Relaxed structures from a DFT study of these cases:
- (cyclopentadienyl)trimethoxohafnium adsorbed on a full inhibitor layer of acetic acid (bound by AcOH + NH2* → C2H3O2* + NH3; 4.3 per nm²) on amorphous Si3N4 with 4.3 NH2 and 4.3 NH per nm²
- the reaction N-H* + HfCp(OMe)3 → N-Hf(C5H5)(OMe)2* + MeOH (HfCp(OMe)3 = (cyclopentadienyl)trimethoxohafnium) at a full inhibitor layer of acetic acid (bound by AcOH + NH2* → C2H3O2* + NH3; 4.3 per nm²) on amorphous Si3N4 with 4.3 NH2 and 4.3 NH per nm²
- the reaction [C2H3O2]* + HfCp(OMe)3 → OMe* + [C2H3O2]Hf(C5H5)(OMe)2 (HfCp(OMe)3 = (cyclopentadienyl)trimethoxohafnium) at a full inhibitor layer of acetic acid (bound by AcOH + NH2* → C2H3O2* + NH3; 4.3 per nm²) on amorphous Si3N4 with 4.3 NH2 and 4.3 NH per nm²
- (cyclopentadienyl)trimethoxohafnium adsorbed on a full inhibitor layer of acetic acid (bound by AcOH + NH2* → C2H3O2* + NH3; 4.3 per nm²), less one molecule per cell, on amorphous Si3N4 with 4.3 NH2 and 4.3 NH per nm²
- the reaction N-H* + HfCp(OMe)3 → N-Hf(C5H5)(OMe)2* + MeOH (HfCp(OMe)3 = (cyclopentadienyl)trimethoxohafnium) at a full inhibitor layer of acetic acid (bound by AcOH + NH2* → C2H3O2* + NH3; 4.3 per nm²), less one molecule per cell, on amorphous Si3N4 with 4.3 NH2 and 4.3 NH per nm²
- the reaction [C2H3O2]* + HfCp(OMe)3 → OMe* + [C2H3O2]Hf(C5H5)(OMe)2 (HfCp(OMe)3 = (cyclopentadienyl)trimethoxohafnium) at a full inhibitor layer of acetic acid (bound by AcOH + NH2* → C2H3O2* + NH3; 4.3 per nm²), less one molecule per cell, on amorphous Si3N4 with 4.3 NH2 and 4.3 NH per nm²

They can include metastable forms and reference structures, such as a clean host or a free molecule. Learned potentials proposed many of the starting structures, and made any amorphous part.

A slab (C16H46HfN42O11Si31), relaxed in r2SCAN+rVV10 with the first 39 atoms held:
147
Lattice="10.7284 0 0 0.5929 10.8538 0 0 0 27.5" pbc="T T F"
H 2.188 4.547 6
H 5.754 2.33 6.18
H 10.494 4.261 6.169
H 3.997 7.335 6.398
H 6.981 8.052 6.417
H 3.483 2.948 6.589
H 6.258 10.457 6.727
H 5.228 4.859 6.786
Si 1.007 4.577 6.898
H 1.956 8.568 7.009
H 10.335 1.802 7.178
N 3.734 6.919 7.282
Si 5.192 1.868 7.478
N 3.711 2.662 7.536
N 8.811 6.255 7.483
H 2.967 10.382 7.474
N 5.474 0.144 7.553
H 8.732 0.884 7.605
H 11.187 8.916 7.608
N 0.959 6.191 7.706
Si 7.428 7.49 7.714
N 8.138 0.096 7.828
Si 4.791 5.75 7.882
Si 2.231 7.385 7.867
N 10.335 8.554 8.019
N 1.193 3.546 8.275
Si 10.277 6.88 8.401
N 3.258 10.443 8.433
Si 10.619 2.415 8.501
N 6.178 6.616 8.522
Si 6.697 0.455 8.707
N 6.376 2.136 8.839
Si 2.889 3.427 8.774
Si 9.291 9.658 8.783
Si 8.696 4.95 8.914
N 7.897 8.588 8.904
N 9.094 3.269 8.985
N 3.942 4.813 9.137
N 2.371 7.853 9.543
N 0.539 1.136 9.548
Si 2.26 0.797 9.613
Si 3.48 9.261 9.637
Si 7.491 3.035 9.837
N 9.799 5.961 9.786
N 7.274 4.748 9.894
N 3.072 2.268 10.006
N 4.977 8.634 10.001
Si 6.627 8.929 10.017
Si 6.408 6.201 10.215
N 7.098 10.535 10.346
N 9.641 10.523 10.307
Si 3.929 5.081 10.828
N 3.409 10.565 10.809
Si 10.524 0.267 10.884
Si 1.983 7.08 11.105
N 6.98 7.62 11.121
N 5.001 6.282 11.231
N 2.305 5.346 11.277
Si 10.05 5.756 11.448
N 7.765 2.457 11.454
Si 8.428 10.337 11.506
Si 3.649 2.45 11.633
N 4.656 3.781 11.625
Si 4.747 7.945 11.641
N 0.955 9.683 11.602
N 0.389 7.065 11.729
N 10.535 4.125 11.832
N 3.056 8.019 12.137
N 4.728 1.251 12.231
N 10.472 1.365 12.237
Si 9.427 2.779 12.288
Si 1.455 4.254 12.349
N 8.95 8.849 12.343
Si 4.333 10.703 12.279
Si 10.633 8.571 12.41
Si 6.44 1.74 12.504
N 8.738 6.027 12.511
Si 7.932 7.495 12.514
N 2.213 2.711 12.598
H 4.898 4.097 12.562
N 5.205 9.275 12.691
Si 2.123 9.362 12.842
N 7.346 0.358 12.893
H 6.145 9.503 12.983
Si 1.247 1.406 13.219
H 8.52 5.285 13.174
N 2.898 10.84 13.312
O 6.205 2.835 13.755
H 7.926 10.722 13.784
N 9.028 3.254 13.889
O 1.376 5.026 13.865
O 7 7.383 13.902
N 0.84 8.795 13.861
O 3.604 5.191 14.068
H 9.855 3.557 14.397
H 8.57 2.557 14.464
C 2.49 5.448 14.478
H 0.916 8.106 14.592
H 9.804 0.537 14.703
O 0.763 1.78 14.733
C 6.779 8.201 14.949
C 6.41 2.738 15.079
O 7.308 9.28 15.073
H 3.783 1.854 15.207
H 6.358 4.837 15.323
C 10.527 0.963 15.403
H 9.634 5.71 15.406
H 5.077 6.996 15.417
H 2.685 7.288 15.491
O 6.94 1.779 15.594
H 4.853 4.043 15.714
C 2.26 6.301 15.687
C 5.938 3.953 15.804
H 0.302 0.152 15.933
C 5.82 7.606 15.93
H 3.177 0.374 15.989
H 1.211 6.37 15.956
H 9.995 1.588 16.121
C 3.547 1.382 16.16
C 9.53 5.356 16.439
H 8.567 4.836 16.519
H 2.811 5.864 16.518
H 5.361 8.397 16.517
H 6.376 6.952 16.609
H 4.463 1.328 16.756
O 2.49 3.451 16.799
O 10.592 4.51 16.766
C 2.537 2.193 16.888
H 6.226 3.898 16.852
H 9.504 6.232 17.1
O 1.688 1.624 17.669
H 8.354 2.61 17.694
Hf 0.681 3.468 18.188
H 3.685 5.075 18.546
H 9.97 0.668 18.565
C 9.01 2.67 18.552
C 9.853 1.642 19.013
H 2.711 6.475 19.053
O 1.788 4.647 19.247
H 8.716 4.758 19.289
C 2.945 5.428 19.276
C 9.204 3.8 19.39
C 10.571 2.129 20.138
H 3.401 5.388 20.271
C 10.146 3.452 20.382
H 0.582 1.581 20.702
H 10.534 4.11 21.143

A slab (C7H32N42O7Si31), relaxed in r2SCAN+rVV10 with the first 39 atoms held:
119
Lattice="10.7284 0 0 0.5929 10.8538 0 0 0 27.5" pbc="T T F"
H 2.188 4.547 6
H 5.754 2.33 6.18
H 10.494 4.261 6.169
H 3.997 7.335 6.398
H 6.981 8.052 6.417
H 3.483 2.948 6.589
H 6.258 10.457 6.727
H 5.228 4.859 6.786
Si 1.007 4.577 6.898
H 1.956 8.568 7.009
H 10.335 1.802 7.178
N 3.734 6.919 7.282
Si 5.192 1.868 7.478
N 3.711 2.662 7.536
N 8.811 6.255 7.483
H 2.967 10.382 7.474
N 5.474 0.144 7.553
H 8.732 0.884 7.605
H 11.187 8.916 7.608
N 0.959 6.191 7.706
Si 7.428 7.49 7.714
N 8.138 0.096 7.828
Si 4.791 5.75 7.882
Si 2.231 7.385 7.867
N 10.335 8.554 8.019
N 1.193 3.546 8.275
Si 10.277 6.88 8.401
N 3.258 10.443 8.433
Si 10.619 2.415 8.501
N 6.178 6.616 8.522
Si 6.697 0.455 8.707
N 6.376 2.136 8.839
Si 2.889 3.427 8.774
Si 9.291 9.658 8.783
Si 8.696 4.95 8.914
N 7.897 8.588 8.904
N 9.094 3.269 8.985
N 3.942 4.813 9.137
N 2.371 7.853 9.543
Si 2.258 0.796 9.614
N 0.537 1.139 9.56
Si 3.477 9.263 9.64
Si 7.493 3.033 9.833
N 9.795 5.967 9.785
N 7.275 4.746 9.895
N 3.081 2.263 9.995
N 4.977 8.637 10
Si 6.627 8.929 10.016
Si 6.408 6.201 10.215
N 7.104 10.533 10.346
N 9.647 10.514 10.312
Si 3.928 5.084 10.828
N 3.399 10.564 10.813
Si 10.528 0.261 10.898
Si 1.981 7.083 11.11
N 6.983 7.619 11.116
N 5.001 6.284 11.231
N 2.303 5.346 11.281
N 7.769 2.444 11.444
Si 10.041 5.751 11.445
Si 8.434 10.325 11.51
Si 3.658 2.447 11.62
N 4.655 3.785 11.623
Si 4.748 7.948 11.639
N 0.951 9.676 11.625
N 0.389 7.053 11.743
N 10.515 4.108 11.794
N 3.059 8.02 12.137
N 4.73 1.248 12.221
N 10.475 1.356 12.26
Si 9.421 2.765 12.282
Si 1.435 4.232 12.307
Si 4.33 10.705 12.285
Si 10.635 8.558 12.432
N 8.952 8.837 12.354
Si 6.44 1.731 12.494
N 8.733 6.019 12.513
Si 7.926 7.487 12.517
N 2.214 2.708 12.561
H 4.927 4.088 12.555
N 5.207 9.279 12.686
N 7.344 0.349 12.892
Si 2.127 9.357 12.857
H 6.15 9.513 12.965
Si 1.263 1.415 13.227
H 8.515 5.278 13.175
N 2.899 10.841 13.326
O 6.231 2.855 13.72
H 7.934 10.729 13.792
N 9.029 3.246 13.89
O 1.274 4.907 13.863
O 6.962 7.371 13.878
N 0.857 8.771 13.88
O 3.469 5.199 14.218
H 9.872 3.543 14.372
H 8.585 2.544 14.47
C 2.327 5.212 14.625
H 0.958 8.073 14.602
O 0.852 1.879 14.737
C 6.731 8.196 14.921
H 9.904 0.675 15.087
C 6.363 2.684 15.051
O 7.339 9.223 15.096
H 4.867 7.201 15.231
O 6.726 1.642 15.543
H 5.141 4.39 15.462
C 0.082 1.03 15.588
H 6.872 4.655 15.554
C 6.077 3.944 15.799
C 5.656 7.67 15.819
H 0.672 0.161 15.889
C 1.941 5.531 16.038
H 0.982 6.046 16.082
H 5.274 8.478 16.438
H 10.531 1.606 16.471
H 2.722 6.11 16.525
H 6.085 6.899 16.464
H 1.824 4.581 16.567
H 6.069 3.749 16.868

A molecule (C9H14HfO4), relaxed in r2SCAN+rVV10:
28
C9H14HfO4
C 2.156 -1.987 -2.328
C 1.295 -1.192 -1.405
O 1.48 0.031 -1.196
O 0.323 -1.775 -0.793
H 2.604 -2.813 -1.775
H 2.928 -1.364 -2.769
H 1.532 -2.427 -3.107
Hf -0.31 0.011 0.253
C -2.749 -0.661 0.453
C -2.002 -1.768 0.909
C -1.336 -1.391 2.099
C -1.68 -0.049 2.381
C -2.546 0.405 1.363
H -3.338 -0.616 -0.451
H -1.917 -2.723 0.414
H -0.662 -2.007 2.674
H -1.301 0.541 3.201
H -2.954 1.399 1.27
C -0.476 2.386 -1.818
O -0.94 1.402 -0.935
H -0.996 2.298 -2.777
H -0.683 3.382 -1.412
H 0.599 2.296 -1.999
C 2.237 1.351 1.545
O 1.033 0.635 1.496
H 2.084 2.31 2.051
H 2.636 1.542 0.543
H 2.983 0.785 2.112
